Relaxed crystal structures

Ca5IrSi2 (Fmmm), relaxed in r2SCAN:
{"group": "Fmmm", "cell": {"a": 10.879, "b": 10.635, "c": 14.524}, "sites": [["Ca", "8e", 0.25, 0.25, 0], ["Ca", "16m", 0, 0.1763, 0.138], ["Ca", "16n", 0.3167, 0, 0.137], ["Ir", "8g", 0.1167, 0, 0], ["Si", "8h", 0, 0.3864, 0], ["Si", "8f", 0.25, 0.25, 0.25]]}

Ca5IrHg2 (Fmmm), relaxed in r2SCAN:
{"group": "Fmmm", "cell": {"a": 11.031, "b": 11.509, "c": 14.488}, "sites": [["Ca", "8e", 0.25, 0.25, 0], ["Ca", "16m", 0, 0.156, 0.139], ["Ca", "16n", 0.3131, 0, 0.136], ["Ir", "8g", 0.1195, 0, 0], ["Hg", "8h", 0, 0.3712, 0], ["Hg", "8f", 0.25, 0.25, 0.25]]}

Ca6IrHg3 (Immm), relaxed in r2SCAN:
{"group": "Immm", "cell": {"a": 11.479, "b": 11.548, "c": 8.554}, "sites": [["Ca", "8n", 0.2444, 0.2425, 0], ["Ca", "8l", 0, 0.1458, 0.2207], ["Ca", "8m", 0.3288, 0, 0.2316], ["Ir", "4e", 0.142, 0, 0], ["Hg", "4f", 0.3652, 0.5, 0], ["Hg", "4g", 0, 0.3724, 0], ["Hg", "4h", 0, 0.3493, 0.5]]}

Ca5IrZn4 (P-1), relaxed in r2SCAN:
{"group": "P-1", "cell": {"a": 9.595, "b": 9.638, "c": 7.347, "alpha": 113.75, "beta": 122.09, "gamma": 89.5}, "sites": [["Ir", "2i", 0.0964, 0.1389, 0.115], ["Zn", "2i", 0.5085, 0.9354, 0.1245], ["Zn", "2i", 0.8972, 0.737, 0.1216], ["Zn", "2i", 0.3014, 0.5364, 0.1166], ["Zn", "2i", 0.6831, 0.3372, 0.1166], ["Ca", "2i", 0.3212, 0.3064, 0.6844], ["Ca", "2i", 0.7452, 0.1039, 0.7232], ["Ca", "2i", 0.1256, 0.9095, 0.7232], ["Ca", "2i", 0.5484, 0.7231, 0.7083], ["Ca", "2i", 0.9336, 0.5293, 0.7164]]}

Ca5IrCd4 (P-1), relaxed in r2SCAN:
{"group": "P-1", "cell": {"a": 9.353, "b": 10.281, "c": 7.875, "alpha": 117.98, "beta": 122.44, "gamma": 81.91}, "sites": [["Ir", "2i", 0.0927, 0.1292, 0.1106], ["Cd", "2i", 0.5407, 0.9333, 0.1544], ["Cd", "2i", 0.8985, 0.7598, 0.1526], ["Cd", "2i", 0.3389, 0.5243, 0.135], ["Cd", "2i", 0.656, 0.3671, 0.1482], ["Ca", "2i", 0.2933, 0.2825, 0.6303], ["Ca", "2i", 0.7457, 0.1109, 0.743], ["Ca", "2i", 0.1329, 0.8958, 0.7347], ["Ca", "2i", 0.5558, 0.7359, 0.6987], ["Ca", "2i", 0.9457, 0.5446, 0.7366]]}
